Relaxed crystal structures

NbW3Te6Se2 (Pmm2), relaxed in r2SCAN+rVV10:
{"group": "Pmm2", "cell": {"a": 3.52, "b": 13.847, "c": 6.104}, "sites": [["Nb", "1a", 0, 0, 0], ["W", "1b", 0, 0.5, 0.3055], ["W", "1c", 0.5, 0, 0.4601], ["W", "1d", 0.5, 0.5, 0.804], ["Te", "2g", 0, 0.3698, 0.972], ["Te", "2h", 0.5, 0.1292, 0.8044], ["Te", "2h", 0.5, 0.3693, 0.471], ["Se", "2g", 0, 0.1199, 0.32]]}

NbSe3 (P21/m), relaxed in r2SCAN+rVV10:
{"group": "P2_1/m", "cell": {"a": 5.295, "b": 3.477, "c": 9.373, "beta": 98}, "sites": [["Nb", "2e", 0.2906, 0.25, 0.6665], ["Se", "2e", 0.762, 0.25, 0.5486], ["Se", "2e", 0.4265, 0.25, 0.1701], ["Se", "2e", 0.9108, 0.25, 0.1689]]}

NbTe2Se (P21/m), relaxed in r2SCAN+rVV10:
{"group": "P2_1/m", "cell": {"a": 6.124, "b": 3.576, "c": 10, "beta": 104.7}, "sites": [["Nb", "2e", 0.2184, 0.25, 0.6554], ["Se", "2e", 0.7752, 0.25, 0.536], ["Te", "2e", 0.4584, 0.25, 0.1817], ["Te", "2e", 0.9346, 0.25, 0.1645]]}

NbTe3 (P21/m), relaxed in r2SCAN+rVV10:
{"group": "P2_1/m", "cell": {"a": 5.911, "b": 3.708, "c": 10.081, "beta": 97.9}, "sites": [["Nb", "2e", 0.2914, 0.25, 0.6689], ["Te", "2e", 0.7608, 0.25, 0.5478], ["Te", "2e", 0.4279, 0.25, 0.1679], ["Te", "2e", 0.9122, 0.25, 0.1668]]}

NbSe3 (P21/m), relaxed in optB86b-vdW:
{"group": "P2_1/m", "cell": {"a": 5.311, "b": 3.466, "c": 9.366, "beta": 98.4}, "sites": [["Nb", "2e", 0.2928, 0.25, 0.6668], ["Se", "2e", 0.763, 0.25, 0.5504], ["Se", "2e", 0.4213, 0.25, 0.1676], ["Se", "2e", 0.907, 0.25, 0.1665]]}

NbSe3 (Immm), relaxed in r2SCAN+rVV10:
{"group": "Immm", "cell": {"a": 5.29, "b": 3.48, "c": 19.565}, "sites": [["Nb", "4j", 0.5, 0, 0.3289], ["Se", "4i", 0, 0, 0.2732], ["Se", "8m", 0.2417, 0, 0.0931]]}

NbTe4 (P4/mcc), relaxed in optB86b-vdW:
{"group": "P4/mcc", "cell": {"a": 6.563, "c": 6.818}, "sites": [["Nb", "2a", 0, 0, 0.25], ["Te", "8m", 0.1452, 0.3256, 0]]}

Nb2Se3 (P21/m), relaxed in r2SCAN+rVV10:
{"group": "P2_1/m", "cell": {"a": 6.548, "b": 3.451, "c": 9.235, "beta": 103.87}, "sites": [["Nb", "2e", 0.3199, 0.25, 0.0029], ["Nb", "2e", 0.114, 0.25, 0.6341], ["Se", "2e", 0.5248, 0.25, 0.7966], ["Se", "2e", 0.9701, 0.25, 0.1574], ["Se", "2e", 0.7274, 0.25, 0.5128]]}
